Relaxed crystal structures

Nd2W3O12 (C2/c), relaxed in HSE06:
{"group": "C2/c", "cell": {"a": 7.83, "b": 11.703, "c": 11.599, "beta": 109.72}, "sites": [["Nd", "8f", 0.1796, 0.1272, 0.0937], ["W", "4e", 0, 0.8827, 0.25], ["W", "8f", 0.1541, 0.3543, 0.5467], ["O", "8f", 0.0095, 0.0406, 0.8868], ["O", "8f", 0.0707, 0.3012, 0.9624], ["O", "8f", 0.1159, 0.2121, 0.4285], ["O", "8f", 0.1391, 0.4637, 0.4424], ["O", "8f", 0.1918, 0.2045, 0.7834], ["O", "8f", 0.2234, 0.4201, 0.6932]]}

CaWO4 (P2/c), relaxed in HSE06:
{"group": "P2/c", "cell": {"a": 5.161, "b": 5.855, "c": 5.145, "beta": 92.9}, "sites": [["Ca", "2f", 0.5, 0.7068, 0.25], ["W", "2e", 0, 0.1772, 0.25], ["O", "4g", 0.2013, 0.9099, 0.4654], ["O", "4g", 0.2368, 0.3704, 0.3809]]}

BaW2O6 (Pnnm), relaxed in HSE06:
{"group": "Pnnm", "cell": {"a": 7.668, "b": 10.842, "c": 5.921}, "sites": [["Ba", "4g", 0.2411, 0.0857, 0], ["W", "4g", 0.001, 0.3813, 0], ["W", "4g", 0.4976, 0.3553, 0], ["O", "4e", 0, 0, 0.2878], ["O", "4f", 0, 0.5, 0.255], ["O", "4g", 0.2484, 0.3633, 0], ["O", "4g", 0.2489, 0.6312, 0], ["O", "8h", 0.0003, 0.7492, 0.2543]]}
